Relaxed surfaces of RbKBa5Fe4W2MgO19 (P3m1)

Miller indices refer to the conventional cell with roughly a = 5.8 Å, c = 17.2 Å. A slab's termination, or an adsorbate's site, needn't be the most stable one. Unless it was free, the lattice is the bulk crystal's, which may come from another functional.

A (0001) slab (5 Ba, 4 Fe, 1 K, 1 Mg, 19 O, 1 Rb and 2 W atoms), relaxed in r2SCAN with the first 15 atoms held:
33
Lattice="5.7672 0 0 -2.8836 4.9946 0 0 0 31.2258" pbc="T T F"
W 0 0 12.431
Ba 0 3.33 13.391
O 1.379 0.796 13.556
O 4.388 0.796 13.556
O 2.884 3.402 13.556
Mg 2.884 1.665 14.676
Ba 0 0 15.892
O -1.372 2.538 15.985
O 1.372 2.538 15.985
O 0 4.913 15.985
W 0 3.33 17.028
Ba 2.884 1.665 18.18
O 0 1.752 18.215
O -1.367 4.119 18.215
O 1.367 4.119 18.215
Fe 2.884 1.665 8.119
O 1.44 0.832 8.73
O 4.327 0.832 8.73
O 2.884 3.331 8.73
K 0 3.33 9.201
Fe 0 0 9.531
Ba 2.884 1.665 11.245
O 0 1.515 11.279
O -1.571 4.237 11.279
O 1.571 4.237 11.279
Fe 0 0 19.595
Ba 0 3.33 20.448
O 1.426 0.823 20.59
O 4.341 0.823 20.59
O 2.884 3.348 20.59
Fe 2.884 1.665 21.414
Rb 0 0 23.096
O 2.884 1.665 23.147

A (11-20) slab (20 Ba, 16 Fe, 4 K, 4 Mg, 76 O, 4 Rb and 8 W atoms), relaxed in r2SCAN with the first 54 atoms held:
132
Lattice="9.9891 0 0 0 17.0647 0 0 0 27.4696" pbc="T T F"
O 6.659 0.001 12.293
Rb 0 0.101 12.293
Fe 6.659 1.84 12.293
O 8.326 2.609 12.293
K 3.33 3.128 12.293
Fe 0 3.439 12.293
Ba 6.659 5.036 12.293
O 1.519 5.179 12.293
W 0 6.321 12.293
Ba 3.33 7.281 12.293
O 8.396 7.446 12.293
Mg 6.659 8.566 12.293
Ba 0 9.782 12.293
O 4.913 9.874 12.293
W 3.33 10.918 12.293
O 1.752 12.104 12.293
Ba 6.659 12.07 12.293
Fe 0 13.469 12.293
Ba 3.33 14.321 12.293
O 8.345 14.479 12.293
Fe 6.659 15.266 12.293
O 9.23 5.179 13.608
O 0.831 2.609 13.733
O 5.826 2.609 13.736
O 0.796 7.446 13.672
O 2.538 9.874 13.665
O 4.119 12.104 13.66
O 0.822 14.479 13.717
O 5.791 7.446 13.797
O 7.532 9.874 13.805
O 9.113 12.104 13.81
O 5.817 14.479 13.752
O 4.235 5.179 13.861
O 1.665 0.001 15.177
Rb 4.995 0.101 15.177
Fe 1.665 1.84 15.177
O 3.332 2.609 15.177
K 8.324 3.128 15.177
Fe 4.995 3.439 15.177
Ba 1.665 5.036 15.177
O 6.513 5.179 15.177
W 4.995 6.321 15.177
Ba 8.324 7.281 15.177
O 3.402 7.446 15.177
Mg 1.665 8.566 15.177
Ba 4.995 9.782 15.177
O 9.908 9.874 15.177
W 8.324 10.918 15.177
Ba 1.665 12.07 15.177
O 6.746 12.104 15.177
Fe 4.995 13.469 15.177
Ba 8.324 14.321 15.177
O 3.35 14.479 15.177
Fe 1.665 15.266 15.177
O 3.873 5.398 7.971
O 5.763 7.51 8.058
O 7.532 9.791 8.207
O 9.06 12.092 8.192
O 0.698 14.579 8.231
O 0.676 2.725 8.286
W 4.803 6.413 9.091
O 3.418 2.641 9.35
O 6.242 5.076 9.259
W 8.461 10.826 9.317
Ba 1.547 12.285 9.316
O 3.494 14.257 9.267
Fe 1.695 1.801 9.414
K 8.35 3.067 9.415
Ba 1.664 4.833 9.371
O 3.316 7.626 9.409
O 0.042 9.792 9.384
Ba 5.184 9.76 9.411
O 6.53 12.22 9.391
Ba 8.491 14.299 9.351
Fe 1.838 15.303 9.388
Ba 8.044 7.307 9.453
Rb 4.79 0.145 9.552
Fe 4.858 3.692 9.716
Mg 1.679 8.633 9.736
Fe 5.045 13.324 9.705
O 2.016 0.001 9.797
O 4.092 5.186 10.67
O 5.778 7.431 10.747
O 5.881 2.589 10.783
O 7.55 9.908 10.839
O 9.143 12.088 10.825
O 5.811 14.626 10.785
O 9.2 5.226 10.919
O 0.765 7.432 10.889
O 2.562 9.954 10.852
O 4.141 12.11 10.932
O 0.981 14.422 10.925
O 0.967 2.626 10.966
O 5.962 2.626 16.503
O 9.136 12.11 16.538
O 5.975 14.422 16.545
O 4.206 5.226 16.551
O 5.759 7.432 16.581
O 2.556 9.908 16.631
O 7.557 9.954 16.618
O 4.148 12.088 16.645
O 0.887 2.589 16.687
O 0.784 7.431 16.722
O 0.817 14.626 16.684
O 9.087 5.186 16.799
O 7.011 0.001 17.673
Mg 6.673 8.633 17.733
Fe 9.853 3.692 17.753
Fe 0.051 13.324 17.765
Rb 9.784 0.145 17.918
Ba 3.05 7.307 18.016
Fe 6.689 1.801 18.056
O 8.413 2.641 18.12
K 3.356 3.067 18.055
Ba 6.659 4.833 18.099
O 8.311 7.626 18.061
Ba 0.19 9.76 18.059
O 5.037 9.792 18.085
O 1.535 12.22 18.079
Ba 3.497 14.299 18.118
Fe 6.833 15.303 18.082
O 1.247 5.076 18.211
W 3.467 10.826 18.153
Ba 6.542 12.285 18.153
O 8.489 14.257 18.203
W 9.797 6.413 18.378
O 5.671 2.725 19.184
O 5.692 14.579 19.238
O 2.538 9.791 19.262
O 4.066 12.092 19.277
O 0.769 7.51 19.412
O 8.868 5.398 19.498

A (0001) slab (5 Ba, 4 Fe, 1 K, 1 Mg, 19 O, 1 Rb and 2 W atoms), relaxed in r2SCAN with the first 15 atoms held:
33
Lattice="5.7672 0 0 -2.8836 4.9946 0 0 0 31.1652" pbc="T T F"
Ba 2.884 1.665 12.986
O 0 1.519 13.128
O -1.568 4.235 13.128
O 1.568 4.235 13.128
W 0 0 14.27
Ba 0 3.33 15.23
O 1.379 0.796 15.395
O 4.388 0.796 15.395
O 2.884 3.402 15.395
Mg 2.884 1.665 16.515
Ba 0 0 17.731
O -1.372 2.538 17.823
O 1.372 2.538 17.823
O 0 4.913 17.823
W 0 3.33 18.867
Rb 0 0 8.125
O 2.884 1.665 8.101
Fe 2.884 1.665 9.791
O 1.446 0.835 10.563
O 4.321 0.835 10.563
O 2.884 3.324 10.563
K 0 3.33 11.049
Fe 0 0 11.405
Ba 2.884 1.665 19.966
O 0 1.754 20.047
O -1.364 4.117 20.047
O 1.364 4.117 20.047
Fe 0 0 21.439
Ba 0 3.33 22.312
O 1.408 0.813 22.441
O 4.359 0.813 22.441
O 2.884 3.368 22.441
Fe 2.884 1.665 23.008

A (01-11) slab (15 Ba, 12 Fe, 3 K, 3 Mg, 57 O, 3 Rb and 6 W atoms, net moment 1.2 μB), relaxed in r2SCAN with the first 37 atoms held:
99
Lattice="5.7672 0 0 -2.8836 17.7806 0 0 0 30.5712" pbc="T T F"
K 0 4.873 12.743
Mg 2.884 10.559 12.814
O 2.884 4.374 12.887
Fe 0 15.733 13.034
Ba 2.884 7.172 13.805
O 0 7.35 13.905
O -1.379 9.728 13.962
O 1.379 9.728 13.962
Ba 0 12.194 14.07
O 2.884 12.305 14.122
O -1.517 14.669 14.258
O 1.517 14.669 14.258
O 0 17.164 14.329
Ba 2.884 17.018 14.393
Fe 2.884 4.104 14.703
W 0 8.872 15.042
O 2.884 2.339 15.22
O 1.44 5.076 15.287
O 4.327 5.076 15.287
W 2.884 13.752 15.349
Fe 2.884 0.612 15.725
Fe 0 6.106 15.852
O 1.315 7.99 16.092
O 4.452 7.99 16.092
O 0 10.399 16.255
Ba 2.884 10.261 16.371
O -1.512 12.973 16.402
O 1.512 12.973 16.402
O 2.884 15.334 16.53
Ba 0 15.325 16.623
O 1.424 0.093 16.755
O 4.343 0.093 16.755
Rb 0 2.903 16.789
K 2.884 6.276 17.537
Mg 0 11.962 17.607
O 0 5.777 17.681
Fe 2.884 17.136 17.828
K 2.884 3.241 8.204
O 0 3.071 8.277
Mg 0 9.203 8.516
O 2.884 5.837 9.027
O 1.519 8.245 8.971
O 4.248 8.245 8.971
Ba 0 5.687 9.131
O 0 10.879 9.297
Ba 2.884 11.015 9.435
O 2.884 16.21 9.444
O -1.346 13.234 9.61
O 1.346 13.234 9.61
Ba 0 15.599 9.618
Fe 0 2.681 9.984
W 2.884 7.421 10.08
O 1.442 3.683 10.504
O 4.325 3.683 10.504
W 0 12.409 10.569
O 0 1.18 10.99
Fe 2.884 17.118 10.96
Fe 2.884 4.72 11.074
O 1.562 6.565 11.169
O 4.205 6.565 11.169
O 2.884 8.93 11.308
O -1.378 11.456 11.627
O 1.378 11.456 11.627
Ba 0 8.929 11.67
O 0 13.869 11.841
Ba 2.884 13.979 11.801
O -1.415 16.429 11.939
O 1.415 16.429 11.939
Rb 2.884 1.47 12.1
Ba 0 8.631 18.642
O 2.884 8.692 18.667
O -1.496 11.139 18.788
O 1.496 11.139 18.788
Ba 2.884 13.611 18.874
O 0 13.706 18.886
Ba 2.884 0.628 19.001
O -1.377 16.131 19.03
O 1.377 16.131 19.03
O 0 0.78 19.189
Fe 0 5.554 19.519
O 0 3.759 19.912
W 2.884 10.379 19.971
O 1.487 6.461 20.127
O 4.28 6.461 20.127
W 0 15.104 20.142
Fe 2.884 7.651 20.271
Fe 0 2.073 20.565
O 1.565 9.371 20.831
O 4.202 9.371 20.831
O 2.884 11.818 21.064
O -1.359 14.425 21.124
O 1.359 14.425 21.124
Ba 0 11.7 21.162
Ba 2.884 16.605 21.293
O 0 16.793 21.333
Rb 2.884 4.287 21.388
O 1.429 1.641 21.631
O 4.339 1.641 21.631
Fe 2.884 0.705 22.069

A (01-12) slab (15 Ba, 12 Fe, 3 K, 3 Mg, 57 O, 3 Rb and 6 W atoms), relaxed in r2SCAN with the first 37 atoms held:
99
Lattice="5.7672 0 0 0 19.7734 0 0 0 28.6789" pbc="T T F"
Fe 0 2.967 12.108
O 2.884 15.849 12.26
Mg 0 9.075 12.391
Ba 0 15.724 12.357
O 2.884 18.933 12.408
O 1.367 13.412 12.797
O 4.401 13.412 12.797
Ba 2.884 10.965 13.214
O 0 11.086 13.237
Fe 2.884 17.38 13.317
K 2.884 3.541 13.702
O 1.504 8.547 13.707
O 4.263 8.547 13.707
Rb 0 0.087 13.794
O 0 3.092 13.962
W 0 12.786 14.077
Ba 0 6.029 14.174
O 2.884 6.226 14.229
O 1.424 17.126 14.442
O 4.343 17.126 14.442
O 0 14.608 14.839
Ba 2.884 14.621 14.932
W 2.884 7.978 14.962
O 1.372 12.286 15.287
O 4.396 12.286 15.287
Fe 0 16.671 15.662
Fe 0 3.27 15.789
O 2.884 9.753 15.769
Ba 0 9.647 15.914
O 1.443 4.355 16.12
O 4.324 4.355 16.12
O 1.568 7.376 16.194
O 4.199 7.376 16.194
Fe 2.884 5.491 16.419
O 0 18.373 16.571
Mg 2.884 11.598 16.702
Ba 2.884 18.247 16.668
O 0 14.221 7.787
Ba 2.884 13.286 8.12
Mg 2.884 6.759 8.546
O 1.536 10.982 8.642
O 4.231 10.982 8.642
O 2.884 8.596 8.855
Ba 0 8.688 9.021
O 1.358 5.973 9.237
O 4.409 5.973 9.237
Fe 0 15.16 9.225
O 2.884 0.663 9.626
K 0 0.781 9.654
W 2.884 10.358 9.749
O 0 3.618 9.843
O 0 16.803 9.762
Rb 2.884 17.464 9.757
Ba 2.884 3.419 9.97
O 1.479 14.463 10.09
O 4.289 14.463 10.09
W 0 5.382 10.511
Ba 0 12.122 10.618
O 2.884 12.062 10.687
O 1.508 9.681 11.007
O 4.259 9.681 11.007
Fe 2.884 0.722 11.439
O 0 7.163 11.352
Fe 2.884 14.116 11.414
Ba 2.884 7.205 11.664
O 1.445 1.846 11.813
O 4.323 1.846 11.813
O 1.329 4.833 11.759
O 4.438 4.833 11.759
O 0 1.667 16.66
O 1.505 15.976 17.112
O 4.262 15.976 17.112
Ba 0 13.53 17.522
O 2.884 13.583 17.514
Fe 0 0.149 17.667
Rb 2.884 2.481 17.969
K 0 5.99 17.964
O 1.385 11.071 18.046
O 4.382 11.071 18.046
O 2.884 5.538 18.332
W 2.884 15.251 18.42
O 0 8.656 18.516
Ba 2.884 8.722 18.462
O 1.428 19.734 18.796
O 4.339 19.734 18.796
Ba 0 16.956 19.215
O 2.884 17.113 19.228
W 0 10.645 19.381
O 1.527 14.765 19.529
O 4.241 14.765 19.529
Fe 2.884 18.96 19.521
Fe 2.884 6.032 20.068
O 0 12.285 20.115
Ba 2.884 12.284 20.228
Fe 0 8.079 20.325
O 1.312 9.839 20.442
O 4.455 9.839 20.442
O 1.396 6.891 20.461
O 4.372 6.891 20.461
